Relaxed structures: amorphous Co75Hf15B10

A learned potential made each cell by melting and quenching, and DFT then relaxed it at 0 K.

A cell of the glass, with its volume free (B10Co74Hf15), relaxed in r2SCAN:
99
Lattice="10.5229 0 0 0 10.5229 0 0 0 10.5229" pbc="T T T"
Hf 5.633 5.352 0.002
Hf 1.963 0.468 0.164
Co 1.099 2.899 0.386
Co 0.209 5.216 0.425
Co 6.491 10.241 0.53
Co 10.065 10.144 0.631
B 4.206 9.586 0.84
Hf 2.74 5.071 0.877
Co 3.722 7.504 0.886
Co 4.545 1.088 0.99
Co 9.203 3.042 1.06
Co 6.684 2.438 1.239
Hf 1.367 8.237 1.234
B 7.535 4.243 1.276
Co 8.312 8.536 1.395
Co 4.602 3.376 1.78
Co 7.382 6.362 1.815
Co 5.851 8.292 1.802
Co 8.244 0.566 1.969
Co 2.684 2.192 2.109
Co 10.139 6.716 2.114
Co 0.047 1.516 2.233
B 3.424 0.115 2.251
Co 0.853 3.983 2.45
Co 4.611 6.115 2.525
Co 8.974 4.73 2.663
Co 1.533 10.332 2.799
Co 2.157 6.461 2.977
Co 3.524 8.776 2.963
Co 9.777 9.49 2.969
Hf 5.869 0.867 3.221
Co 8.216 2.557 3.306
Hf 6.309 4.318 3.418
Co 7.477 9.189 3.59
Co 6.307 7.017 3.786
Co 8.722 7.079 3.834
Hf 3.116 4.275 3.921
Co 0.12 5.424 4.137
Co 1.78 1.918 4.179
Co 10.328 2.999 4.278
Co 5.291 9.163 4.43
Hf 0.994 8.099 4.523
Co 0.198 0.322 4.676
Co 8.377 0.651 4.691
Co 4.264 2.12 4.677
Co 8.394 4.461 5.07
Hf 4.149 7.109 5.225
B 7.576 6.207 5.264
Co 9.226 8.921 5.29
Hf 3.129 10.431 5.293
B 8.765 2.529 5.413
Co 6.653 2.577 5.388
Co 1.782 5.818 5.634
Co 5.995 5.235 5.837
Co 6.982 8.007 5.831
B 4.921 3.483 5.916
Co 6.309 0.061 5.97
Co 9.512 6.601 6.029
Co 10.309 1.586 6.529
Co 3.768 5.019 6.532
Hf 2.596 2.765 6.617
Hf 10.394 4.197 6.661
Co 0.513 9.778 6.761
Co 8.459 10.18 7.04
Co 0.832 7.437 7.198
Co 4.547 9.198 7.247
Co 4.881 1.451 7.265
B 2.306 9.009 7.341
Hf 7.852 2.175 7.586
B 1.862 5.568 7.601
Co 3.096 7.21 7.561
Hf 7.714 5.535 7.77
Co 9.211 8.085 7.848
Co 5.498 3.818 7.909
Co 5.337 6.564 7.942
Co 2.52 0.396 7.983
Co 6.859 8.346 7.985
Co 1.016 2.08 8.55
Co 6.533 10.501 8.46
Co 10.166 5.921 8.636
Co 9.978 0.413 8.688
Co 3.555 5.105 8.779
Co 1.394 4.277 9.035
Co 0.717 9.039 9.087
Co 9.677 3.432 9.252
Co 4.425 0.121 9.37
Co 2.993 8.818 9.403
B 3.842 6.881 9.524
Co 5.951 1.868 9.602
Hf 3.612 2.749 9.621
Co 1.712 6.725 9.55
Co 8.361 9.462 9.619
Co 7.377 3.602 9.748
Co 5.306 8.422 9.768
Co 7.373 7.356 10.024
Co 8.257 1.258 10.139
Co 9.825 7.567 10.307
B 10.236 1.598 10.424
Co 8.565 5.424 10.512

A cell of the glass, with its volume free (B10Co76Hf15), relaxed in r2SCAN:
101
Lattice="10.6119 0 0 0 10.6119 0 0 0 10.6119" pbc="T T T"
Co 0.773 7.324 0.327
Co 8.94 7.417 0.277
Co 8.816 1.394 0.434
Co 5.175 1.32 0.667
Co 4.399 3.665 0.744
Co 5.807 5.591 0.91
Co 4.202 9.399 0.953
Co 10.177 9.379 1.142
Co 0.088 5.274 1.229
Co 1.913 3.053 1.329
Co 2.627 5.502 1.4
Co 6.811 10.092 1.356
Co 8.304 5.342 1.756
Co 0.783 0.574 1.903
Co 4.364 7.179 1.857
Co 7.108 7.488 1.887
Hf 6.833 2.822 2.034
B 8.495 8.996 2.115
Co 2.998 0.388 2.176
Hf 10.017 2.955 2.182
Co 9.769 7.24 2.425
Hf 1.707 8.313 2.444
B 5.654 8.752 2.453
Co 8.451 0.528 2.732
Co 4.219 2.294 2.663
B 2.979 3.948 2.75
Co 4.827 4.755 2.829
Co 5.363 0.237 2.937
B 6.669 5.481 2.894
Co 1.111 4.709 3.317
B 9.71 5.283 3.305
Co 3.974 9.046 3.543
Co 1.804 2.304 3.675
Co 9.934 9.34 3.664
Co 7.229 9.16 3.817
Co 8.063 4.047 3.871
Co 8.064 6.504 3.932
Co 5.61 7.116 3.888
Co 10.456 1.039 3.979
B 8.675 2.19 4.103
Hf 3.111 6.027 4.16
Co 1.673 10.335 4.198
Co 3.691 0.85 4.531
Co 0.316 6.951 4.492
Co 3.802 3.354 4.662
Hf 6.448 1.534 4.788
Co 10.249 3.531 4.796
Co 2.578 8.395 5.147
Hf 5.91 4.734 5.186
Co 8.794 0.5 5.383
B 0.654 5.249 5.414
Co 8.928 8 5.433
Co 1.994 3.905 5.868
Co 6.732 7.379 5.879
Hf 5.063 9.445 5.917
Co 8.431 5.42 5.973
Co 8.418 2.814 6.23
Hf 0.842 1.602 6.251
Co 4.398 6.816 6.29
Co 1.999 6.523 6.445
Hf 0.37 9.008 6.384
Co 7.582 9.607 6.39
Co 2.688 10.428 6.499
Hf 4.178 1.901 6.83
Co 10.283 6.361 6.931
Co 10.415 3.9 7.147
Co 6.722 1.161 7.349
Co 3.868 4.689 7.262
Co 6.461 3.49 7.546
Co 6.433 5.798 7.532
Co 3.022 8.342 7.523
Hf 9.179 0.328 8.146
Co 2.233 2.82 8.051
Co 8.495 4.805 8.224
Co 1.523 5.122 8.166
Co 5.368 7.656 8.214
Hf 8.347 7.718 8.181
Co 6.517 9.712 8.448
Co 1.454 10.431 8.422
Co 1.167 7.492 8.517
Co 8.455 2.603 8.691
B 5.172 0.71 8.935
Co 4.055 9.649 9.023
Co 4.786 2.695 9.104
Co 5.155 5.118 9.304
Co 10.109 5.911 9.425
Co 10.355 8.948 9.41
Hf 0.333 3.163 9.684
Co 6.96 1.154 9.802
Co 2.95 4.246 9.759
Co 7.392 5.998 9.927
Hf 3.402 7.082 9.998
Hf 2.886 1.269 10.161
Co 6.679 3.511 10.183
Co 0.195 0.588 10.277
B 1.413 5.498 10.277
Co 8.236 9.589 10.258
B 5.649 10.157 10.25
Co 6.061 8.08 10.396
Co 8.832 4.07 10.599
Co 1.915 9.404 10.59

A cell of the glass, with its volume free (B10Co74Hf15), relaxed in r2SCAN:
99
Lattice="10.5291 0 0 0 10.5291 0 0 0 10.5291" pbc="T T T"
Co 6.112 3.08 0.039
Co 5.025 0.473 0.164
Co 8.229 2.246 0.162
B 3.846 3.988 0.219
Co 2.739 5.775 0.208
Hf 8.771 8.604 0.191
Co 0.463 7.171 0.345
Co 7.259 0.156 0.446
Hf 10.52 0.96 0.388
Co 1.959 3.258 0.396
Co 0.367 4.869 0.845
Co 2.744 8.05 0.946
Hf 5.518 8.479 1.328
Hf 5.617 5.289 1.414
Co 4.225 2.359 1.495
Co 3.224 10.335 1.571
Co 7.709 6.867 1.803
Co 9.696 2.899 2.149
Co 0.868 9.54 2.104
Co 8.732 0.27 2.231
Co 1.828 1.705 2.162
Co 3.246 4.451 2.206
Co 6.008 0.158 2.515
Hf 6.975 2.45 2.451
Co 3.974 6.746 2.606
Co 9.454 5.406 2.679
Co 9.665 8.162 2.706
B 0.029 0.945 2.825
Co 1.139 3.962 2.792
Hf 1.436 6.621 2.814
Co 7.505 8.959 3.083
Co 4.212 1.044 3.449
Co 7.178 4.996 3.448
Co 3.12 8.782 3.399
Co 4.921 3.587 3.69
B 9.117 1.595 3.755
B 5.022 5.568 3.833
B 8.371 6.828 3.764
Co 1.902 0.199 3.952
Co 6.325 7.166 3.968
Co 2.744 2.772 4.09
B 1.075 8.71 4.219
Co 0.392 2.202 4.358
Co 10.088 10.184 4.375
Co 8.389 3.355 4.502
Co 3.046 5.134 4.527
Co 7.688 0.442 4.558
Co 10.211 7.203 4.684
Co 4.258 7.241 5.006
Hf 0.131 4.701 5.106
Hf 5.395 9.607 5.063
Hf 5.999 2.183 5.497
Co 5.944 4.922 5.538
Co 1.964 7.099 5.519
Hf 8.237 8.499 5.611
Co 3.486 1.071 5.66
Co 8.19 5.876 5.679
Co 2.795 9.322 5.7
B 1.8 2.688 5.822
Co 1.084 0.717 6.138
Co 3.698 3.49 6.202
Co 0.579 8.874 6.302
Hf 9.231 2.105 6.499
B 7.58 3.996 6.504
Co 6.25 7.322 6.542
Co 1.875 5.231 6.832
Co 9.377 10.248 6.881
Co 7.104 0.383 6.971
Co 10.312 6.76 7.019
Hf 4.263 5.869 7.217
Co 0.816 3.253 7.443
Co 4.154 8.493 7.361
Co 4.607 0.449 7.706
Co 2.703 1.893 7.69
Co 5.489 3.31 7.748
Co 9.301 4.735 7.701
Co 6.88 5.369 7.877
Co 2.318 10.044 7.939
Co 8.242 7.168 8.186
Co 0.438 0.832 8.393
Co 7.742 3.082 8.413
Hf 1.923 7.412 8.522
Co 10.263 8.941 8.615
Hf 6.361 9.077 8.628
Co 2.846 4.198 8.752
Co 8.639 0.56 8.951
Co 6.367 1.333 8.976
Co 0.687 5.149 9.095
B 9.994 6.859 9.087
B 1.429 2.462 9.202
Co 9.95 3.014 9.338
Co 4.183 2.417 9.465
Co 5.175 4.912 9.484
Co 4.441 7.162 9.685
Co 3.76 9.363 9.68
Co 6.72 6.832 9.93
Co 2.565 0.944 10.104
Co 1.35 9.425 10.206
Hf 8.506 5.066 10.424

A cell of the glass, with its volume free (B10Co76Hf15), relaxed in r2SCAN:
101
Lattice="10.5869 0 0 0 10.5869 0 0 0 10.5869" pbc="T T T"
Hf 6.749 3.419 0.091
Co 4.11 3.853 0.28
Co 5.889 7.243 0.291
Co 10.397 9.046 0.383
Co 1.425 6.847 0.702
Co 3.693 8.029 0.674
Co 8.333 0.417 0.794
Co 2.465 1.736 0.842
Co 1.78 4.344 0.756
B 6.285 1.014 0.865
B 5.472 5.414 0.877
Co 9.065 2.729 1.241
Hf 8.223 8.166 1.27
Co 4.51 10.468 1.281
Co 0.006 0.891 1.363
Hf 9.872 5.315 1.563
Co 3.407 5.715 1.593
B 5.617 8.698 1.603
Hf 1.968 9.654 1.689
Co 4.774 2.111 1.802
Co 7.238 5.745 2.168
Co 6.929 10.176 2.347
Co 7.068 2.259 2.371
Co 0.608 3.004 2.54
Co 3.048 3.444 2.503
Co 5.331 4.294 2.543
Co 5.027 6.836 2.539
Co 0.548 7.534 2.621
Co 10 9.582 2.876
Co 1.554 5.283 3.081
Co 3.143 0.96 3.179
Co 2.832 7.434 3.223
Co 4.367 9.212 3.22
Co 8.953 3.553 3.342
Co 6.693 8.071 3.362
Co 0.815 0.844 3.605
Co 5.523 0.733 3.658
Co 9.001 7.248 3.764
B 8.233 9.212 3.836
B 8.247 5.369 3.86
Hf 8.718 1.1 4.045
Co 4.608 2.708 4.251
Co 6.87 3.657 4.269
Co 6.259 5.912 4.398
Co 2.178 2.733 4.515
B 0.069 2.821 4.545
Co 10.204 5.075 4.51
B 0.053 8.232 4.471
Co 1.731 9.39 4.488
Hf 3.789 5.294 4.654
Co 1.275 6.743 4.926
Co 5.064 7.893 5.018
Co 6.929 9.986 5.193
Co 9.558 9.54 5.418
Co 6.446 1.778 5.535
Co 7.477 7.657 5.545
Hf 3.963 10.512 5.549
Co 9.2 3.07 5.915
Co 7.915 5.117 5.869
Co 3.113 7.646 6.043
B 0.858 8.486 6.124
Co 9.811 7.136 6.237
Hf 0.983 1.093 6.283
Co 5.626 4.138 6.26
Hf 1.279 4.352 6.329
Co 3.635 2.778 6.426
Co 5.762 6.403 6.852
Co 5.787 8.993 7.054
Hf 8.593 0.759 7.189
B 8.073 6.629 7.246
Co 9.716 5.121 7.416
Co 8.188 8.762 7.429
Co 2.267 9.474 7.368
Co 5.657 0.686 7.467
Co 7.094 2.755 7.522
Co 3.582 5.201 7.462
Co 1.384 6.903 7.602
Co 10.492 9.155 7.775
Co 3.441 0.813 7.994
B 8.844 3.34 7.973
Co 0.091 2.771 8.056
Co 7.394 4.981 8.266
Co 5.038 3.158 8.394
Hf 4.068 7.723 8.515
Co 6.908 7.362 8.775
Hf 2.501 3.038 8.897
Co 0.86 5.077 9.174
Hf 9.682 7.067 9.182
Co 5.335 5.411 9.344
Hf 0.736 0.428 9.385
Co 6.832 1.297 9.373
Co 8.743 9.821 9.432
Co 9 1.852 9.593
Co 1.645 8.338 9.565
Co 9.264 4.288 9.736
Co 2.956 5.808 9.785
Hf 6.092 9.626 9.87
Co 3.237 10.08 9.866
Co 4.602 1.499 10.082
Co 0.391 2.851 10.539
Co 7.685 5.807 10.488
